Relaxed structures: amorphous SiO2/HfO2 with an oxide layer of 75% Nd and 25% Ga

Each slab has the added oxide between SiO2 below and HfO2 above. Learned potentials melted, quenched and relaxed it. DFT then relaxed only its middle, for up to 12 steps.

A slab (Ga2Hf24Nd6O108Si24), relaxed in r2SCAN:
164
Lattice="10.5 0 0 0 10.5 0 0 0 29" pbc="T T F"
O 0.125 0.099 5.108
O 0.422 7.996 5.166
O 2.744 9.601 5.315
O 8.546 9.056 5.412
O 8.246 1.367 5.532
Si 1.164 9.407 5.574
O 7.656 3.997 5.717
O 8.871 6.288 5.675
Si 9.131 0.048 5.815
Si 9.46 7.758 5.895
O 4.395 0.877 6.265
O 6.388 6.367 6.252
O 4.925 8.612 6.33
Si 7.792 2.586 6.522
Si 7.702 5.45 6.451
Si 3.871 9.848 6.5
O 3.899 6.18 6.972
Si 5.206 7.167 7.013
O 3.931 3.467 7.076
O 6.352 2.299 7.176
O 1.158 9.436 7.185
Si 4.771 2.083 7.308
O 9.299 10.493 7.444
O 9.624 7.905 7.531
O 8.867 2.793 7.733
Si 3.706 4.853 7.908
Si 10.282 9.322 7.992
O 7.91 5.144 8.057
O 3.472 9.816 8.088
O 2.251 5.004 8.607
O 5.641 7.363 8.578
O 4.45 1.598 8.821
Si 8.786 3.986 8.844
O 10.229 4.592 9.157
O 4.761 5.061 9.181
Si 1.092 5.222 9.649
Si 3.666 9.251 9.553
O 10.456 9.535 9.557
O 0.983 6.851 9.815
O 3.642 7.567 9.82
Si 5.172 6.473 9.993
O 9.118 1.109 10.082
Si 4.863 1.165 10.303
O 8.16 3.449 10.264
O 4.823 10.017 10.335
O 2.245 9.289 10.384
O 6.37 1.638 10.466
Si 10.405 0.266 10.611
Si 2.096 7.689 10.588
O 1.192 1.228 10.807
Si 7.911 1.914 10.801
O 6.599 6.816 10.756
O 1.627 4.569 11.011
O 3.762 1.706 11.339
O 4.434 6.102 11.558
O 7.688 9.054 11.695
Si 2.307 1.384 12.029
O 8.929 6.656 11.98
Si 7.461 7.446 11.974
O 2.126 7.238 12.119
O 10.054 10.111 12.063
O 7.996 1.273 12.321
Si 1.594 4.282 12.585
Si 8.49 10.187 12.565
Si 3.5 6.472 12.802
O 1.882 2.734 12.87
O 2.323 0.162 13.021
O 0.178 4.797 13.137
Si 9.561 5.986 13.323
O 2.809 5.069 13.377
O 6.865 7.291 13.481
O 3.74 7.577 13.924
O 8.402 5.057 14.037
O 8.336 9.932 14.102
Nd 1.732 8.913 14.215
O 10.217 7.109 14.29
O 5.085 2.033 14.642
Ga 6.808 5.811 14.655
O 5.091 5.531 15.042
O 9.439 1.982 15.124
Nd 7.03 1.16 15.225
Nd 3.886 3.577 15.385
O 0.323 9.865 15.745
Ga 0.376 1.212 15.845
Nd 8.857 8.417 15.756
O 1.633 2.623 16.03
Nd 9.364 4.034 15.965
Nd 4.846 7.975 15.965
O 7.543 6.417 16.247
O 2.925 9.267 16.175
O 6.763 9.508 16.244
O 7.327 3.091 16.315
O 0.557 0.987 17.771
O 3.154 4.348 17.838
O 0.577 4.548 17.799
O 3.508 7.243 17.769
O 8.352 0.924 17.949
O 5.857 1.034 17.902
O 0.832 7.848 17.861
Hf 1.843 9.759 17.887
O 3.067 1.045 17.972
O 5.896 4.507 18.014
O 8.524 8.137 18.03
O 8.462 4.484 18.091
O 5.97 7.905 18.084
Hf 1.814 2.714 18.179
Hf 7.039 2.743 18.295
Hf 1.854 6.135 18.328
Hf 7.092 6.161 18.33
Hf 7.007 9.77 18.322
Hf 4.433 0.979 19.444
Hf 9.677 0.934 19.469
Hf 4.468 4.436 19.497
Hf 4.47 7.862 19.502
Hf 9.843 8.003 19.523
O 0.353 9.747 19.536
O 0.336 2.701 19.611
Hf 9.781 4.475 19.57
O 3.002 9.494 19.621
O 5.518 9.728 19.716
O 5.543 2.702 19.757
O 0.394 6.205 19.782
O 5.598 6.162 19.835
O 3.026 2.74 19.925
O 8.351 6.239 19.944
O 8.317 2.69 19.953
O 3.029 6.128 19.978
O 8.318 9.745 19.987
O 4.181 0.94 21.605
O 9.433 0.941 21.617
O 4.181 4.447 21.61
O 9.432 4.443 21.618
O 4.181 7.939 21.607
O 9.434 7.938 21.617
O 1.654 0.94 21.803
O 6.906 0.941 21.807
O 1.652 4.443 21.798
O 6.907 4.441 21.807
O 1.651 7.937 21.803
O 6.905 7.941 21.81
Hf 2.77 2.692 22.085
Hf 8.023 2.691 22.098
Hf 2.772 6.191 22.09
Hf 8.023 6.193 22.101
Hf 2.769 9.689 22.087
Hf 8.021 9.691 22.099
Hf 0.189 0.939 23.198
Hf 5.431 0.94 23.192
Hf 0.189 4.44 23.199
Hf 5.435 4.441 23.195
Hf 0.186 7.938 23.201
Hf 5.431 7.94 23.196
O 1.336 2.693 23.614
O 4.138 2.692 23.559
O 6.58 2.691 23.619
O 9.393 2.691 23.572
O 1.335 6.186 23.621
O 4.137 6.199 23.568
O 6.579 6.189 23.623
O 9.391 6.196 23.578
O 1.337 9.687 23.62
O 4.138 9.692 23.56
O 6.58 9.691 23.623
O 9.394 9.692 23.571

A slab (Ga2Hf24Nd6O108Si24), relaxed in r2SCAN:
164
Lattice="10.5 0 0 0 10.5 0 0 0 29" pbc="T T F"
O 7.008 1.477 5.156
O 7.602 4.289 5.189
O 7.91 9.407 5.241
O 3.692 1.853 5.356
O 8.846 6.849 5.414
O 3.615 4.779 5.457
O 2.352 7.379 5.532
O 5.194 10.15 5.56
O 0.074 8.82 5.764
Si 6.789 10.482 5.8
Si 7.038 2.917 5.926
O 2.514 9.981 5.858
Si 9.007 8.393 5.967
Si 3.836 0.393 6.11
Si 3.943 3.288 6.111
Si 7.943 5.652 6.061
Si 2.973 6.073 6.279
Si 1.629 8.667 6.252
O 6.534 6.389 6.373
O 5.534 3.272 6.466
O 1.665 5.462 7.03
O 8.116 2.613 7.092
O 2.869 3.189 7.34
O 4.109 6.675 7.285
O 8.678 5.124 7.425
O 6.96 10.434 7.421
O 0.127 3.354 7.644
O 8.649 8.45 7.565
O 3.984 0.674 7.715
Si 5.672 6.67 7.705
Si 1.584 4.051 7.808
Si 9.042 3.619 7.94
O 1.655 8.47 7.878
Si 7.398 9.168 8.341
O 6.181 8.06 8.4
O 5.913 5.393 8.673
Si 3.82 0.526 9.3
O 1.539 4.608 9.364
Si 1.523 9.005 9.409
O 8.778 3.378 9.493
O 2.403 10.328 9.554
O 0.024 9.481 9.792
O 7.915 9.662 9.778
O 3.741 1.998 9.945
O 5.014 10.222 10.089
Si 5.504 5.261 10.232
O 4.105 6.091 10.273
O 2.073 7.867 10.458
Si 0.729 4.832 10.741
Si 9.241 10.047 10.653
O 9.212 1.184 10.87
Si 9.277 2.786 10.933
O 5.247 3.832 10.908
O 9.777 5.694 10.909
O 6.833 5.805 11.038
O 0.306 3.329 11.193
Si 4.31 2.587 11.342
Si 2.997 6.755 11.27
Si 8.286 5.351 11.707
O 1.729 5.717 11.701
Si 5.098 10.346 11.736
O 8.339 3.714 11.926
O 5.275 1.462 12.055
O 9.275 9.308 12.059
O 3.54 10.043 12.174
O 3.095 3.026 12.294
O 3.839 7.17 12.541
O 6.108 9.494 12.627
Nd 10.328 7.604 12.864
O 8.323 6.341 12.951
O 0.127 1.898 13.423
Ga 1.907 2.238 13.395
Nd 5.866 7.322 13.603
O 1.735 8.71 13.701
Si 3.006 9.71 13.656
O 2.554 0.673 14.281
O 4.165 9.219 14.702
O 7.425 2.195 14.787
Hf 9.453 1.992 14.946
O 2.284 2.984 15.047
O 9.578 7.807 15.082
Nd 6.138 0.412 15.246
O 9.208 3.946 15.284
O 6.902 5.785 15.343
O 4.227 6.291 15.313
O 6.845 8.524 15.541
O 8.634 10.36 15.476
Hf 3.267 4.56 15.701
O 1.567 5.744 15.712
O 5.078 3.256 15.806
Si 8.462 8.768 15.775
Hf 7.18 3.977 15.898
Nd 2.326 7.923 15.884
Ga 2.008 1.239 16.082
O 0.312 2.052 16.475
O 1.228 10.071 16.566
Nd 10.053 5.895 16.764
Nd 5.629 6.862 17.101
O 6.306 1.239 17.41
O 3.324 1.365 17.442
O 8.714 8.31 17.396
O 3.414 4.293 17.645
O 8.581 4.166 17.662
O 6.137 4.504 17.692
O 3.729 8.009 17.684
Hf 5.005 2.763 17.896
O 0.934 7.74 17.968
Hf 10.397 9.629 18.033
O 9.167 0.896 18.093
Hf 10.148 2.799 18.291
O 0.671 4.627 18.346
Hf 7.474 0.934 19.221
O 6.513 6.49 19.181
O 6.685 9.602 19.166
Hf 2.575 8.082 19.274
O 1.331 9.92 19.338
Hf 2.7 0.885 19.374
O 1.268 2.373 19.354
Hf 2.351 4.324 19.351
Hf 7.485 4.59 19.357
Hf 7.845 8.008 19.445
O 6.412 2.717 19.459
O 3.782 2.718 19.745
O 3.174 6.169 19.766
O 8.941 6.158 19.788
O 9.237 9.487 19.836
O 8.917 2.797 19.869
O 3.769 9.714 19.856
O 2.546 0.948 21.473
O 7.795 0.931 21.473
O 2.546 4.442 21.466
O 7.795 4.432 21.467
O 7.795 7.934 21.471
O 2.545 7.95 21.47
O 5.075 0.939 21.666
O 10.325 0.941 21.669
O 5.075 4.439 21.663
O 10.325 4.439 21.669
O 5.075 7.942 21.665
O 10.323 7.944 21.67
Hf 3.963 6.191 21.948
Hf 3.959 2.69 21.952
Hf 9.211 2.688 21.954
Hf 9.213 6.188 21.953
Hf 3.958 9.691 21.955
Hf 9.209 9.691 21.957
Hf 1.295 0.944 23.06
Hf 6.544 0.934 23.057
Hf 1.3 4.441 23.055
Hf 6.548 4.434 23.052
Hf 1.297 7.944 23.057
Hf 6.546 7.935 23.055
O 2.593 2.697 23.428
O 7.84 2.683 23.425
O 2.596 6.194 23.421
O 7.845 6.178 23.426
O 2.591 9.695 23.43
O 7.84 9.68 23.431
O 0.15 2.693 23.485
O 5.399 2.687 23.48
O 0.155 6.193 23.48
O 5.402 6.188 23.477
O 0.148 9.696 23.486
O 5.398 9.687 23.483

A slab (Ga2Hf24Nd6O108Si24), relaxed in r2SCAN:
164
Lattice="10.5 0 0 0 10.5 0 0 0 29" pbc="T T F"
O 0.666 5.363 5.097
O 9.705 2.914 5.179
O 4.953 0.424 5.537
O 2.442 7.147 5.467
O 10.183 0.298 5.606
O 7.594 1.298 5.617
O 0.193 8.203 5.703
O 2.316 9.972 5.704
Si 10.303 4.247 5.912
O 4.221 5.457 5.945
Si 0.956 6.766 5.92
Si 9.18 1.547 5.955
O 5.508 2.968 6.073
Si 6.073 1.426 6.22
O 6.653 5.391 6.21
O 4.506 8.368 6.165
Si 0.749 9.684 6.169
Si 3.874 9.891 6.24
O 9.153 5.271 6.371
Si 3.725 6.947 6.403
Si 5.353 4.503 6.59
O 0.578 3.699 7.234
Si 7.882 5.614 7.216
O 0.909 6.389 7.519
O 9.308 1.839 7.554
O 6.154 0.969 7.785
O 0.769 9.697 7.802
O 3.804 10.355 7.804
O 7.91 7.113 7.866
O 3.369 6.848 7.999
O 5.13 4.514 8.211
Si 10.492 2.656 8.329
O 7.689 4.542 8.437
O 1.204 1.643 8.707
Si 2.011 6.292 8.705
Si 4.909 0.551 8.754
Si 0.921 0.101 9.178
O 4.626 2.052 9.383
Si 5.407 3.49 9.52
O 2.236 4.88 9.471
Si 8.004 7.102 9.549
O 9.699 3.378 9.612
Si 8.265 4.133 9.847
O 1.653 7.423 9.829
O 9.16 8.16 9.821
O 5.196 9.955 9.884
O 10.03 0.071 10.01
O 6.905 3.289 10.243
O 6.599 7.65 10.239
O 2.037 10.328 10.326
O 8.342 5.701 10.41
O 4.646 4.356 10.649
Si 6.237 9.185 10.839
Si 9.113 9.487 10.764
O 7.593 10.057 10.784
Si 3.066 4.678 10.878
O 3.345 6.241 11.438
Si 2.05 7.259 11.384
O 2.455 3.671 11.912
Si 2.318 10.238 11.939
O 0.904 6.332 12.02
O 2.536 8.599 12.129
O 9.537 9.026 12.223
O 5.675 8.878 12.303
O 3.593 0.603 12.413
Nd 5.573 6.344 12.552
O 1.137 0.083 13.003
O 8.358 2.831 13.166
O 5.397 4.174 13.358
O 7.529 6.726 13.528
Ga 8.899 7.914 13.467
O 10.392 4.475 13.6
Si 0.764 5.805 13.558
Nd 3.503 2.715 13.667
Si 9.638 3.136 14.126
O 10.458 7.068 14.176
Nd 4.825 9.982 14.217
O 2.188 5.639 14.309
O 0.383 2.092 14.363
Hf 6.787 3.258 14.448
O 5.565 1.704 14.493
Si 1.089 0.615 14.569
O 4.716 7.288 14.556
O 2.665 0.813 15.057
O 8.629 8.726 15.106
O 8.798 3.399 15.494
Hf 3.189 6.735 15.691
O 0.375 10.235 15.702
O 1.919 8.217 15.773
O 6.307 4.649 15.894
Nd 7.003 7.138 15.89
Hf 10.321 8.074 16.019
O 5.824 9.346 16.153
O 9.132 6.508 16.498
O 3.647 5.122 16.718
Nd 2.207 9.837 17.525
Nd 9.024 4.519 17.551
O 1.218 6.309 17.613
Hf 5.459 4.302 17.728
O 3.979 8.008 17.706
O 3.793 3.004 17.939
O 7.122 3.044 17.873
O 0.629 3.51 18.005
O 7.604 8.377 17.982
O 10.498 8.796 17.968
Hf 5.666 9.398 18.093
O 6.813 5.802 18.244
Hf 2.329 4.663 18.337
O 4.279 0.243 18.476
Ga 8.861 9.723 18.645
O 9.422 0.949 18.867
O 7.048 0.138 18.967
O 1.859 0.916 19.143
O 4.322 5.363 19.106
O 9.309 6.049 19.431
Hf 0.48 7.202 19.395
Hf 3.72 1.868 19.522
Hf 7.464 2.011 19.503
Hf 0.386 2.199 19.505
Hf 7.601 7.069 19.557
Hf 3.735 7.171 19.593
O 2.022 5.949 19.913
O 5.621 8.168 19.909
O 2.133 8.513 19.877
O 5.596 2.848 19.986
O 9.071 3.219 20.009
O 2.2 3.274 20.055
O 9.11 8.545 20.081
O 0.369 2.014 21.675
O 3.872 2.012 21.67
O 7.371 2.016 21.669
O 0.378 7.265 21.657
O 3.872 7.263 21.668
O 7.371 7.266 21.66
O 0.378 4.54 21.859
O 3.875 4.539 21.86
O 7.375 4.543 21.858
O 0.376 9.795 21.854
O 3.877 9.791 21.866
O 7.374 9.793 21.861
Hf 5.625 3.426 22.149
Hf 2.124 8.677 22.145
Hf 9.125 8.68 22.139
Hf 2.126 3.424 22.153
Hf 9.124 3.428 22.154
Hf 5.625 8.678 22.151
Hf 0.378 6.017 23.243
Hf 7.376 6.015 23.246
Hf 0.374 0.759 23.255
Hf 3.876 0.763 23.255
Hf 7.375 0.764 23.253
Hf 3.876 6.01 23.25
O 2.124 2.056 23.629
O 5.623 2.057 23.624
O 9.118 2.06 23.631
O 2.119 7.308 23.62
O 5.628 7.306 23.623
O 9.126 7.311 23.61
O 2.127 4.866 23.675
O 5.626 4.864 23.674
O 9.127 4.871 23.673
O 2.121 10.114 23.674
O 5.628 10.114 23.681
O 9.127 10.116 23.671

A slab (Ga2Hf24Nd6O108Si24), relaxed in r2SCAN:
164
Lattice="10.5 0 0 0 10.5 0 0 0 29" pbc="T T F"
O 9.567 7.525 5.032
O 6.724 8.22 5.011
O 1.742 6.793 5.488
O 4.538 7.1 5.532
Si 8.147 7.855 5.8
Si 5.357 8.448 5.949
Si 0.199 6.823 6.01
O 7.968 3.675 6.181
O 10.166 5.298 6.26
Si 3.17 6.574 6.26
O 4.016 9.436 6.291
O 6.979 1.038 6.473
O 5.403 3.307 6.461
O 3.407 5.007 6.512
O 7.877 6.436 6.645
O 8.493 9.266 6.582
Si 6.842 2.643 6.809
Si 8.683 5.002 6.866
O 6.141 8.973 7.306
Si 7.304 10.127 7.294
Si 4.506 4.257 7.427
O 0.11 7.643 7.412
O 3.148 7.397 7.665
Si 3.329 9.028 7.74
O 1.824 9.548 7.989
O 5.345 5.358 8.341
O 6.963 2.756 8.419
O 3.683 3.305 8.439
O 8.854 4.557 8.44
Si 0.592 8.653 8.576
O 7.638 0.006 8.82
O 9.391 1.949 9.066
O 4.172 9.455 9.055
O 10.077 9.801 9.059
Si 8.315 3.182 9.189
Si 9.041 0.41 9.598
Si 5.217 6.162 9.749
O 1.118 7.597 9.728
O 2.767 1.109 9.786
Si 3.006 2.771 9.845
O 6.298 7.376 9.754
O 1.696 3.641 10.126
O 3.731 6.721 10.128
Si 3.533 10.268 10.308
O 8.08 3.67 10.699
Nd 0.209 5.197 10.737
O 5.735 5.07 10.821
Si 2.445 7.504 10.763
O 4.101 2.846 11.09
O 2.731 9.076 11.11
O 9.1 0.48 11.222
Si 7.075 7.562 11.19
O 8.151 8.752 11.197
O 8.035 6.2 11.29
O 4.686 0.254 11.361
Si 7.18 4.8 11.537
O 1.853 6.56 11.903
Si 4.341 1.682 12.199
O 5.972 7.835 12.31
Si 8.672 9.817 12.323
O 10.313 4.503 12.666
O 2.918 1.264 12.891
O 6.968 4.493 13.032
O 9.821 9.075 13.215
O 5.45 1.74 13.327
O 7.604 10.335 13.409
Nd 5.434 9.571 13.557
O 0.736 2.366 13.866
Si 10.178 3.622 14.019
Nd 2.508 5.795 14.114
Si 2.307 2.108 14.158
O 8.752 3.015 14.349
O 3.163 3.491 14.293
Nd 5.667 3.845 14.65
O 4.677 5.999 14.822
Si 9.991 8.499 14.752
O 0.965 7.846 14.906
O 0.416 4.628 15.122
O 4.078 8.518 15.119
O 9.194 7.092 15.204
O 2.311 1.101 15.448
O 6.551 7.867 15.425
Nd 8.096 1.202 15.498
Si 5.042 7.308 15.706
O 9.628 9.627 15.87
O 6.349 2.396 16.268
O 2.382 6.364 16.261
Ga 7.75 6.565 16.281
Hf 0.386 6.239 16.352
Ga 0.881 1.252 16.528
O 6.661 5.113 16.525
O 9.802 2.102 16.636
Nd 2.725 8.693 17.141
O 4.906 7.462 17.367
O 9.118 5.559 17.482
O 0.596 7.737 17.741
O 7.975 7.817 17.789
O 0.916 10.369 17.788
O 4.265 2.422 17.908
O 1.323 2.489 17.911
Hf 6.073 3.57 17.944
O 4.622 10.1 17.912
O 7.917 10.469 17.918
O 4.425 4.912 18.042
O 1.079 5.031 18.051
Hf 9.919 3.617 18.177
Hf 9.65 9.138 18.19
O 8.024 3.048 18.296
Hf 6.285 9.064 18.305
Hf 2.828 3.731 18.509
O 2.821 7.468 19.187
Hf 4.446 1.021 19.421
Hf 8.13 6.324 19.425
Hf 4.565 6.379 19.385
Hf 7.996 1.343 19.513
Hf 1.032 6.513 19.509
Hf 1.155 1.069 19.554
O 6.147 2.217 19.584
O 6.23 7.578 19.643
O 9.917 2.262 19.682
O 6.435 5.043 19.723
O 9.71 7.623 19.721
O 9.734 5.004 19.918
O 2.738 10.29 19.926
O 6.303 10.254 19.938
O 9.782 10.272 19.867
O 2.782 2.332 19.951
O 2.763 5.096 20.006
O 1.029 0.921 21.583
O 4.54 0.922 21.58
O 8.034 0.928 21.58
O 1.037 6.17 21.575
O 4.532 6.173 21.577
O 8.033 6.176 21.575
O 1.035 3.641 21.771
O 4.533 3.643 21.767
O 8.034 3.648 21.775
O 1.032 8.893 21.772
O 4.533 8.895 21.776
O 8.033 8.898 21.771
Hf 2.784 4.759 22.058
Hf 6.283 4.762 22.057
Hf 9.785 4.76 22.058
Hf 2.783 10.007 22.063
Hf 6.283 10.013 22.065
Hf 9.782 10.013 22.064
Hf 1.033 2.174 23.166
Hf 4.534 2.176 23.162
Hf 8.033 2.175 23.166
Hf 1.032 7.421 23.161
Hf 4.532 7.422 23.164
Hf 8.032 7.425 23.159
O 2.785 0.879 23.532
O 6.287 0.881 23.54
O 9.78 0.88 23.541
O 2.783 6.127 23.533
O 6.282 6.13 23.532
O 9.785 6.129 23.529
O 2.784 3.321 23.588
O 6.281 3.324 23.587
O 9.784 3.323 23.589
O 2.78 8.569 23.591
O 6.283 8.571 23.59
O 9.781 8.57 23.588

A slab (Ga2Hf24Nd6O108Si24), relaxed in r2SCAN:
164
Lattice="10.5 0 0 0 10.5 0 0 0 29" pbc="T T F"
O 8.241 4.316 5.05
O 5.349 4.508 5.183
O 0.232 5.026 5.17
O 10.277 2.437 5.572
O 2.716 5.594 5.583
O 0.695 7.567 5.64
Si 9.689 3.949 5.756
O 0.072 10.287 5.818
Si 6.854 4.629 5.865
O 8.18 1.117 6.012
Si 1.188 6.043 5.987
O 2.595 9.152 5.999
Si 3.985 4.705 6.109
O 5.634 1.477 6.232
O 3.477 3.138 6.347
Si 0.996 9.025 6.307
Si 9.772 1.103 6.37
O 6.851 6.189 6.375
O 5.046 8.304 6.811
Si 7.044 1.832 6.927
Si 4.295 1.884 7.044
O 6.988 3.467 7.016
Si 3.743 9.258 7.148
Si 5.669 6.847 7.314
O 3.729 0.395 7.362
O 9.613 4.097 7.383
O 4.532 5.652 7.359
O 0.929 5.877 7.598
O 0.747 9.041 7.917
O 9.845 1.242 8.022
O 7.288 1.22 8.423
O 4.702 2.615 8.429
Si 10.188 5.199 8.421
O 3.22 8.6 8.541
O 8.946 6.193 8.706
O 6.398 7.083 8.739
Si 8.725 1.385 9.212
Si 1.727 8.986 9.187
Si 7.634 6.502 9.645
O 0.434 4.608 9.721
Si 4.025 3.15 9.808
O 1.544 10.459 9.801
O 8.737 2.921 9.857
O 3.535 4.666 9.852
O 2.817 2.154 10.201
O 7.179 5.054 10.305
O 1.42 7.89 10.331
O 8.918 0.388 10.441
Si 2.51 0.712 10.845
O 8.109 7.505 10.789
O 5.179 2.97 10.927
Si 8.133 3.923 10.966
Nd 3.354 6.484 11.009
O 3.792 10.264 11.003
Si 0.467 4.517 11.334
O 9.361 4.779 11.698
Nd 10.09 7.433 11.755
O 1.276 5.77 11.947
O 0.996 3.183 11.962
O 6.136 0.732 12.125
O 7.444 2.982 12.12
Si 5.923 2.354 12.163
O 1.811 0.821 12.305
O 4.818 8.192 12.518
Ga 4.694 10.023 12.527
Nd 8.477 0.412 12.599
O 4.499 5.656 12.93
Si 1.057 2.031 13.114
O 9.575 8.947 13.368
O 10.081 1.576 13.485
O 5.188 2.699 13.572
Si 4.715 7.077 13.72
O 4.195 0.277 14.125
O 1.953 2.499 14.379
O 3.289 7.147 14.473
Si 5.147 1.473 14.709
O 5.962 7.232 14.75
O 6.677 0.914 14.81
Nd 3.381 4.387 14.931
Si 10.148 8.674 14.891
O 0.077 7.126 15.126
O 1.095 9.375 15.136
O 9.037 9.272 15.943
Nd 2.317 0.653 15.995
O 4.384 2.135 15.959
Hf 2.109 7.605 16.046
O 7.835 5.885 16.14
Si 6.366 6.427 16.142
O 9.06 1.765 16.342
O 5.156 5.266 16.279
O 2.077 5.594 16.298
Hf 7.819 0.322 16.36
O 3.442 9.156 16.396
Nd 9.976 5.609 17.151
O 5.936 7.356 17.506
O 6.167 10.429 17.589
O 0.759 3.444 17.707
O 0.82 7.775 17.711
O 0.719 0.282 17.862
O 3.337 7.299 18.042
O 3.482 0.56 18.118
O 3.519 3.75 18.081
O 8.634 3.812 18.095
Hf 4.528 9.145 18.116
Hf 9.803 2.15 18.219
Hf 4.372 5.582 18.198
O 8.745 7.439 18.182
O 8.62 0.247 18.275
Hf 9.885 9.089 18.445
Ga 4.362 2.15 18.523
O 6.057 2.17 19.158
O 6.015 5.393 19.247
O 0.779 5.602 19.336
Hf 1.803 3.824 19.445
Hf 1.851 7.297 19.543
Hf 7.272 7.264 19.477
Hf 7.073 0.233 19.567
Hf 1.904 0.369 19.588
Hf 7.382 3.854 19.589
O 5.966 8.968 19.662
O 0.713 2.064 19.814
O 0.706 9.078 19.922
O 3.257 9.134 19.86
O 8.453 2.057 20.022
O 3.239 5.597 19.985
O 3.23 2.101 20.061
O 8.368 5.602 20.106
O 8.461 9.078 20.054
O 2.046 0.329 21.672
O 7.296 0.331 21.674
O 2.049 3.835 21.674
O 7.298 3.829 21.674
O 2.047 7.33 21.673
O 7.297 7.332 21.673
O 4.577 0.331 21.87
O 9.824 0.328 21.87
O 4.576 3.83 21.871
O 9.828 3.83 21.87
O 4.576 7.332 21.869
O 9.826 7.326 21.87
Hf 3.464 2.079 22.154
Hf 8.713 2.08 22.156
Hf 3.462 5.581 22.157
Hf 8.713 5.577 22.157
Hf 3.462 9.081 22.155
Hf 8.712 9.077 22.156
Hf 0.799 0.328 23.257
Hf 6.05 0.33 23.261
Hf 0.8 3.829 23.26
Hf 6.05 3.829 23.26
Hf 0.8 7.327 23.26
Hf 6.048 7.33 23.259
O 2.096 2.081 23.625
O 7.347 2.083 23.631
O 2.096 5.583 23.632
O 7.344 5.581 23.628
O 2.097 9.079 23.63
O 7.348 9.08 23.632
O 4.904 2.079 23.685
O 10.155 2.08 23.683
O 4.903 5.581 23.684
O 10.153 5.578 23.686
O 4.905 9.082 23.683
O 10.155 9.078 23.68

A slab (Ga2Hf24Nd6O108Si24), relaxed in r2SCAN:
164
Lattice="10.5 0 0 0 10.5 0 0 0 29" pbc="T T F"
O 6.974 1.133 5.124
O 1.548 0.157 5.349
O 4.211 0.313 5.305
O 9.504 0.503 5.314
O 8.792 3.213 5.314
Si 8.408 1.641 5.713
O 10.424 8.464 5.842
Si 5.689 0.572 5.975
Si 2.854 0.858 6.021
O 9.564 5.928 5.962
Si 0.152 10.073 6.008
O 3.076 2.492 6.096
O 7.142 5.053 6.241
Si 8.686 4.574 6.259
O 6.045 9.573 6.469
Si 9.586 7.378 6.739
O 8.088 7.968 6.839
O 4.683 4.481 6.858
O 5.433 1.809 7.012
Si 4.251 2.934 7.157
O 8.391 1.663 7.348
Si 5.97 5.375 7.305
O 5.741 6.997 7.384
Si 6.633 8.383 7.382
O 2.651 0.529 7.631
O 0.215 10.229 7.643
O 0.504 2.255 7.686
O 9.149 4.119 7.753
Si 9.465 2.589 8.15
Si 1.196 0.878 8.265
O 10.138 7.206 8.273
O 3.826 2.789 8.697
O 6.43 4.784 8.741
O 6.766 9.087 8.824
O 3.981 9.433 9.183
O 9.322 2.12 9.674
Si 0.473 7.087 9.682
O 1.565 0.423 9.758
O 1.609 8.282 9.808
O 1.214 5.64 9.928
Si 5.454 9.161 9.905
Si 2.554 9.615 10.015
Si 3.989 3.307 10.212
Si 6.508 5.152 10.321
O 7.25 6.616 10.512
O 4.912 4.622 10.656
O 5.038 7.826 10.78
O 2.544 3.619 10.858
O 9.873 6.987 10.883
O 4.441 2.034 11.05
O 5.733 10.356 10.976
Si 9.68 2.207 11.249
O 7.452 4.193 11.166
Si 1.289 4.6 11.198
O 10.484 3.622 11.379
Si 8.385 7.41 11.435
O 8.444 9.037 11.417
O 3.163 10.15 11.462
Si 4.517 0.592 11.774
O 0.035 0.951 11.801
O 8.372 2.115 12.18
Si 4.737 7.564 12.368
O 0.993 9.012 12.443
Ga 9.777 9.785 12.394
Si 7.452 3.396 12.604
O 1.551 5.164 12.666
O 3.136 7.427 12.669
O 5.471 6.217 12.941
O 5.991 2.999 13.042
O 8.279 6.962 12.991
O 5.476 8.674 13.243
O 4.271 0.862 13.34
Nd 4.242 4.291 13.362
Nd 1.763 0.792 13.487
Si 1.945 8.199 13.497
O 8.229 4.207 13.759
Nd 10.152 5.68 13.99
O 9.912 10.203 14.176
O 2.648 9.382 14.405
Hf 6.738 7.268 14.521
O 1.064 7.41 14.586
O 7.288 9.143 15.029
Nd 4.996 9.917 15.143
O 5.545 4.551 15.3
O 3.228 3.374 15.353
Ga 8.577 10.402 15.401
O 10.412 4.074 15.504
O 1.196 1.238 15.602
O 5.124 7.468 15.729
O 8.018 6.322 15.762
O 7.778 1.501 15.987
Nd 7.84 3.875 16.01
Si 4.415 3.988 16.335
Nd 1.211 9.367 16.42
Hf 1.132 2.944 16.571
O 3.565 0.052 16.758
O 9.444 10.204 17.06
O 3.689 5.152 17.177
O 5.362 3.042 17.376
O 2.943 7.947 17.6
O 9.923 2.374 17.695
Hf 4.689 6.862 17.678
O 9.848 7.731 17.666
O 2.768 2.495 17.845
O 6.457 8.127 17.818
Hf 8.108 6.747 17.867
O 6.285 0.458 18.02
Hf 8.274 1.063 18.029
Hf 4.362 1.193 18.124
O 6.34 5.505 18.051
O 8.799 4.901 18.169
O 1.064 4.473 18.306
O 1.152 9.929 18.709
Hf 9.921 3.648 19.262
Hf 2.665 3.827 19.332
Hf 9.948 8.863 19.279
Hf 5.915 4 19.362
Hf 2.731 8.827 19.363
Hf 6.26 9.301 19.379
O 8.249 10.144 19.469
O 4.313 10.224 19.488
O 7.994 2.59 19.556
O 4.324 5.019 19.664
O 4.638 7.731 19.689
O 4.555 2.473 19.815
O 8.156 7.563 19.784
O 1.081 2.588 19.949
O 1.07 7.683 19.905
O 2.799 3.628 21.458
O 6.311 3.626 21.461
O 9.807 3.627 21.461
O 2.803 8.875 21.453
O 6.311 8.875 21.455
O 9.806 8.876 21.454
O 6.303 6.346 21.649
O 2.802 1.099 21.653
O 6.307 1.098 21.65
O 9.804 1.099 21.655
O 2.805 6.347 21.654
O 9.803 6.347 21.654
Hf 1.053 2.215 21.945
Hf 4.554 2.212 21.937
Hf 8.056 2.216 21.942
Hf 1.053 7.462 21.935
Hf 4.555 7.462 21.938
Hf 8.054 7.464 21.936
Hf 2.803 4.876 23.045
Hf 6.304 4.878 23.044
Hf 9.803 4.877 23.047
Hf 2.803 10.123 23.04
Hf 6.306 10.127 23.04
Hf 9.804 10.124 23.041
O 1.056 3.58 23.421
O 4.551 3.581 23.409
O 8.059 3.581 23.419
O 1.056 8.827 23.41
O 4.555 8.83 23.409
O 8.057 8.83 23.411
O 1.053 0.77 23.471
O 4.555 0.771 23.463
O 8.053 0.773 23.47
O 1.052 6.023 23.468
O 4.555 6.024 23.471
O 8.05 6.025 23.468
